Relaxed structures: Fm-3m Rh(100) on I41/a CaMoO4(001)

4 cells of Rh(100) on 1 of CaMoO4(001), with [01-1] along [100]; the film is strained by −2.9% and −2.9% in the plane and +2.6% along its normal. The learned potential PET-MAD placed the film on the substrate, for up to three pairs of terminations. DFT then relaxed up to 6 Å on each side of the interface, with the rest of the substrate held and the rest of the film rigid, and the same atoms of each slab alone.

The interface (Ca7Mo7O28Rh28), relaxed in r2SCAN+rVV10:
70
Lattice="5.2092 0 0 0 5.2092 0 0 0 46.08" pbc="T T F"
O 4.327 1.164 6.92
O 0.876 4.057 6.919
Mo 5.205 0.004 7.894
Ca 2.602 2.605 7.947
O 1.283 0.893 8.797
O 3.923 4.317 8.796
O 3.955 1.758 9.733
O 1.255 3.451 9.735
Ca 2.603 0 10.67
Mo 0 2.604 10.675
O 0.802 1.357 11.647
O 4.406 3.852 11.646
O 3.404 1.343 12.556
O 1.805 3.866 12.556
Ca 0 0 13.524
Mo 2.605 2.605 13.524
O 1.343 1.805 14.492
O 3.866 3.404 14.492
O 3.866 0.799 15.382
O 1.343 4.41 15.382
Mo 2.605 0 16.35
Ca 0 2.605 16.35
O 1.805 1.262 17.318
O 3.404 3.947 17.318
O 4.41 1.262 18.208
O 0.799 3.947 18.208
Mo 0 0 19.176
Ca 2.605 2.605 19.176
O 1.262 0.799 20.144
O 3.947 4.41 20.144
O 3.924 1.789 21.033
O 1.297 3.414 21.033
Mo 0.004 2.605 21.947
Ca 2.605 5.202 22.055
O 0.777 1.352 22.934
O 4.428 3.864 22.904
O 3.339 1.238 24.043
O 1.823 3.86 24.059
Ca 0.038 0.032 24.733
Mo 2.653 2.588 24.994
O 4.161 3.433 25.576
O 1.264 1.694 25.897
Rh 3.761 3.046 27.503
Rh 1.192 0.442 27.578
Rh 1.163 3.101 27.571
Rh 3.793 0.465 27.664
Rh 2.496 1.781 29.506
Rh 5.086 1.767 29.52
Rh 2.485 4.368 29.496
Rh 5.109 4.372 29.491
Rh 3.788 0.463 31.432
Rh 1.189 3.066 31.436
Rh 3.794 3.069 31.439
Rh 1.182 0.457 31.451
Rh 2.485 1.762 33.384
Rh 5.09 1.762 33.384
Rh 2.485 4.367 33.384
Rh 5.09 4.367 33.384
Rh 1.184 0.46 35.324
Rh 3.789 0.46 35.324
Rh 1.184 3.064 35.324
Rh 3.789 3.064 35.324
Rh 2.488 1.76 37.258
Rh 5.093 1.76 37.258
Rh 2.488 4.364 37.258
Rh 5.093 4.364 37.258
Rh 1.189 0.458 39.145
Rh 3.793 0.458 39.145
Rh 1.189 3.062 39.145
Rh 3.793 3.062 39.145

The strained slab of Fm-3m Rh(100) alone (Rh28), relaxed in r2SCAN+rVV10:
28
Lattice="5.2092 0 0 0 5.2092 0 0 0 25.6" pbc="T T F"
Rh 1.206 0.451 7.039
Rh 3.811 0.452 7.039
Rh 1.208 3.056 7.039
Rh 3.813 3.056 7.038
Rh 2.507 1.754 8.926
Rh 5.112 1.754 8.927
Rh 2.506 4.359 8.925
Rh 5.111 4.358 8.926
Rh 1.202 0.453 10.861
Rh 3.807 0.453 10.862
Rh 1.202 3.058 10.861
Rh 3.807 3.058 10.861
Rh 2.504 1.757 12.801
Rh 5.108 1.757 12.801
Rh 2.504 4.361 12.801
Rh 5.108 4.361 12.801
Rh 1.203 0.454 14.741
Rh 3.808 0.454 14.741
Rh 1.203 3.059 14.741
Rh 3.808 3.059 14.741
Rh 2.507 1.754 16.675
Rh 5.112 1.754 16.675
Rh 2.507 4.359 16.675
Rh 5.112 4.359 16.675
Rh 1.208 0.452 18.562
Rh 3.812 0.452 18.562
Rh 1.208 3.057 18.562
Rh 3.812 3.057 18.562
